Relaxed point defects in MgSrCl4 (I41/a)

Each is one defect in a periodic cell, named by the atoms that it adds and removes. Nearby atoms may have rearranged, and its site needn't be the most stable one. Unless it was free, the lattice is the bulk crystal's, which may come from another functional.

One Cl vacancy (Cl39Mg10Sr10, charge -1), loosely relaxed in r2SCAN+rVV10:
59
Lattice="9.8793 3.2931 -7.0953 -3.2931 9.8793 -7.0953 9.8793 3.2931 7.0953" pbc="T T T"
Cl 7.658 13.091 -11.218
Cl 8.79 9.941 -10.084
Cl 10.952 13.123 -10.069
Mg 9.856 8.253 -8.843
Sr 6.588 11.472 -8.81
Cl 11.649 9.301 -7.76
Cl 8.136 7.132 -7.707
Cl 4.919 9.278 -7.712
Cl 8.147 3.857 -6.529
Cl 5.026 6.017 -6.524
Cl 11.544 6.042 -6.532
Cl 8.203 10.442 -6.486
Cl 1.514 10.473 -6.508
Cl 4.98 12.622 -6.524
Cl 11.616 12.576 -6.466
Sr 6.582 8.291 -5.369
Mg 9.857 4.927 -5.312
Mg 3.291 4.973 -5.326
Sr -0.008 8.247 -5.317
Sr 13.018 8.344 -5.289
Mg 3.244 11.558 -5.339
Sr 13.155 14.784 -5.349
Mg 10.303 10.91 -4.789
Cl 8.763 6.655 -4.151
Cl 4.381 3.255 -4.147
Cl 2.221 6.705 -4.142
Cl 4.347 9.848 -4.143
Cl 8.839 13.145 -4.101
Cl 15.392 13.213 -4.139
Cl 7.697 3.25 -2.977
Cl 1.072 3.278 -3
Cl 12.072 6.64 -2.988
Cl 5.488 6.674 -2.972
Cl 7.616 9.765 -2.956
Cl 14.269 9.797 -2.984
Cl 12.147 13.41 -2.904
Sr 9.927 8.315 -1.879
Mg 13.084 11.512 -1.903
Sr 3.239 1.655 -1.821
Mg 13.151 4.935 -1.758
Mg 6.588 4.957 -1.769
Sr 16.452 8.225 -1.802
Mg 6.622 11.561 -1.826
Sr 3.286 8.295 -1.724
Cl 4.853 3.866 -0.591
Cl 11.414 3.863 -0.615
Cl 14.886 6.022 -0.602
Cl 8.33 6.055 -0.606
Cl 4.93 10.469 -0.587
Cl 11.472 10.465 -0.545
Cl 8.275 12.628 -0.546
Cl 11.481 7.162 0.55
Cl 4.91 7.13 0.556
Cl 8.34 9.32 0.57
Mg 6.621 8.219 1.747
Sr 9.976 4.882 1.777
Cl 5.45 3.399 2.936
Cl 7.694 6.489 2.932
Cl 8.772 3.371 4.105

One Cl vacancy (Cl39Mg10Sr10, atomic moments summing to 0.2 μB), relaxed in r2SCAN+rVV10:
59
Lattice="9.8793 3.2931 -7.0953 -3.2931 9.8793 -7.0953 9.8793 3.2931 7.0953" pbc="T T T"
Cl 7.692 13.138 -11.213
Cl 8.812 9.958 -10.069
Cl 10.991 13.134 -10.096
Mg 9.874 8.233 -8.868
Sr 6.621 11.534 -8.849
Cl 8.156 7.134 -7.692
Cl 5.018 9.332 -7.678
Cl 11.599 9.316 -7.683
Cl 4.962 6.062 -6.563
Cl 8.113 3.866 -6.518
Cl 11.587 6.021 -6.543
Cl 1.608 10.414 -6.543
Cl 8.232 10.457 -6.488
Cl 5.01 12.61 -6.517
Cl 11.572 12.575 -6.499
Mg 9.867 4.921 -5.359
Sr 13.141 8.254 -5.36
Mg 3.305 4.943 -5.31
Sr -0.006 8.236 -5.333
Sr 6.62 8.25 -5.347
Mg 3.302 11.512 -5.32
Sr 13.17 14.779 -5.346
Mg 10.061 11.271 -5.09
Cl 4.395 3.216 -4.145
Cl 2.221 6.684 -4.148
Cl 8.828 6.665 -4.145
Cl 4.438 9.84 -4.103
Cl 8.818 13.164 -4.139
Cl 15.399 13.24 -4.123
Cl 1.1 3.244 -2.983
Cl 7.685 3.21 -2.98
Cl 5.515 6.65 -2.997
Cl 12.102 6.731 -2.986
Cl 7.771 9.821 -2.997
Cl 14.177 9.832 -3.026
Cl 12.095 13.225 -2.988
Sr 3.28 1.607 -1.811
Mg 6.576 4.917 -1.794
Mg 13.164 4.958 -1.816
Sr 3.292 8.25 -1.766
Sr 16.422 8.242 -1.801
Mg 6.61 11.519 -1.832
Sr 9.866 8.181 -1.749
Mg 13.172 11.538 -1.75
Cl 11.388 10.449 -0.66
Cl 4.852 3.835 -0.601
Cl 11.445 3.901 -0.612
Cl 8.28 6.002 -0.569
Cl 14.884 6.014 -0.598
Cl 4.926 10.425 -0.587
Cl 8.252 12.625 -0.55
Cl 4.899 7.126 0.542
Cl 11.462 7.156 0.588
Cl 8.309 9.304 0.578
Sr 9.916 4.909 1.787
Mg 6.584 8.227 1.769
Cl 5.483 3.367 2.932
Cl 7.67 6.512 2.967
Cl 8.779 3.372 4.13

One Cl vacancy (Cl95Mg24Sr24, charge +1), relaxed in r2SCAN+rVV10:
143
Lattice="9.8793 9.8793 7.0953 9.8793 -9.8793 -7.0953 -6.5862 6.5862 -14.1906" pbc="T T T"
Mg 3.306 -1.65 -19.527
Cl 4.376 -3.361 -18.314
Cl 2.258 0.097 -18.32
Cl 5.492 0.205 -17.165
Mg 6.551 -1.596 -16.011
Sr 3.177 1.507 -15.829
Cl 4.735 3.838 -14.946
Cl 4.83 -2.675 -14.811
Cl -1.676 3.856 -14.781
Cl 1.619 -0.635 -14.703
Cl 8.232 -0.527 -14.747
Cl 8.212 2.795 -13.671
Cl 4.929 7.084 -13.652
Cl 8.301 -3.845 -13.632
Cl 4.828 0.56 -13.563
Cl 1.631 2.74 -13.622
Cl -1.726 7.144 -13.606
Cl 11.468 7.146 -13.618
Sr 3.26 4.94 -12.469
Mg 6.62 -4.954 -12.424
Sr 3.272 -1.69 -12.402
Sr 9.872 -1.657 -12.434
Mg -0.041 1.63 -12.377
Mg 6.578 1.647 -12.422
Sr -3.285 4.943 -12.416
Sr 9.868 4.954 -12.435
Mg 0.016 8.217 -12.449
Mg 6.584 8.248 -12.437
Cl 5.491 3.406 -11.298
Cl 7.69 -6.665 -11.223
Cl 5.518 -3.229 -11.246
Cl 1.118 -0.04 -11.194
Cl 7.711 -0.005 -11.186
Cl -1.106 3.361 -11.195
Cl 1.077 6.512 -11.231
Cl 7.702 6.575 -11.207
Cl -1.068 9.904 -11.195
Cl 5.517 9.95 -11.216
Cl 11.985 3.242 -11.138
Cl 8.801 -3.234 -10.068
Cl 4.39 -0.081 -10.071
Cl 2.216 3.374 -10.091
Cl 8.718 3.377 -10.117
Cl -2.229 6.54 -10.059
Cl 4.365 6.55 -10.12
Cl 10.979 6.507 -10.082
Cl 10.972 -0.169 -10.016
Cl 2.196 9.984 -10.042
Cl 8.842 10.004 -10.048
Mg 10.036 1.756 -9.094
Mg 9.912 -4.933 -8.852
Sr 6.564 -1.681 -8.921
Mg 3.288 1.649 -8.907
Sr 13.183 4.935 -8.864
Sr -0.001 4.952 -8.876
Sr 6.541 4.975 -8.901
Mg 9.828 8.196 -8.913
Mg 3.291 8.252 -8.885
Sr 6.584 11.542 -8.864
Sr -0.063 11.554 -8.874
Cl 8.184 -6.013 -7.657
Cl 5.021 -3.847 -7.66
Cl 1.637 0.546 -7.654
Cl 8.355 0.579 -7.715
Cl -1.575 2.741 -7.669
Cl 5.059 2.693 -7.739
Cl 11.615 2.689 -7.65
Cl 8.15 7.132 -7.676
Cl 1.59 7.154 -7.672
Cl 4.992 9.334 -7.663
Cl 1.576 13.727 -7.652
Cl 11.607 -3.857 -7.591
Cl 8.233 -2.735 -6.582
Cl 8.182 3.841 -6.555
Cl 11.627 -7.161 -6.511
Cl 5.134 -0.562 -6.503
Cl 1.595 3.845 -6.547
Cl 14.769 3.875 -6.53
Cl 5.007 6.01 -6.539
Cl 11.597 5.971 -6.521
Cl 1.514 10.473 -6.496
Cl 8.139 10.453 -6.508
Cl 4.974 12.647 -6.522
Cl 11.772 -0.679 -6.373
Mg 9.486 -0.841 -6.122
Sr 13.317 -5.023 -5.406
Sr 6.604 -4.929 -5.312
Mg 3.36 -1.633 -5.35
Sr 0.031 1.646 -5.323
Sr 13.231 1.676 -5.287
Sr 6.514 1.761 -5.28
Mg 9.865 4.925 -5.309
Mg 3.27 4.968 -5.336
Sr 6.586 8.233 -5.327
Mg 3.287 11.511 -5.339
Cl 8.754 0.174 -4.18
Cl 4.458 -3.305 -4.088
Cl 2.254 0.063 -4.144
Cl 15.392 0.058 -4.109
Cl 10.988 3.226 -4.122
Cl 4.345 3.262 -4.106
Cl 2.195 6.646 -4.092
Cl 8.82 6.671 -4.134
Cl 4.375 9.817 -4.118
Cl 14.079 -3.33 -3.056
Cl 7.878 -3.295 -3.042
Cl 5.537 0.083 -2.962
Cl 12.086 0.091 -2.958
Cl 1.091 3.219 -2.958
Cl 7.71 3.286 -2.989
Cl 14.292 3.251 -2.966
Cl 5.523 6.64 -2.995
Cl 12.1 6.624 -2.97
Cl 7.693 9.816 -2.973
Cl 5.472 13.222 -2.992
Mg 6.618 -1.687 -1.834
Sr 3.298 1.615 -1.782
Sr 9.888 1.66 -1.769
Sr 16.492 1.657 -1.775
Mg 6.632 4.977 -1.76
Sr 3.364 8.213 -1.764
Sr 9.916 8.24 -1.77
Mg 6.602 11.536 -1.787
Mg 13.147 -1.606 -1.731
Mg 13.179 4.93 -1.743
Cl 1.707 -0.557 -0.567
Cl 14.904 -0.551 -0.59
Cl 8.27 -0.535 -0.601
Cl 4.946 3.798 -0.602
Cl 8.359 6.03 -0.566
Cl 4.915 10.441 -0.553
Cl 11.49 3.818 -0.543
Cl 4.963 7.104 0.533
Cl 8.335 2.73 0.591
Cl 14.901 2.741 0.579
Cl 11.533 7.124 0.567
Cl 8.346 9.32 0.578
Sr 9.893 4.956 1.797
Mg 6.618 8.256 1.764
Cl 7.63 6.519 2.993
Cl 10.983 6.542 4.113
Cl 8.811 9.936 4.123
Mg 9.879 8.224 5.334
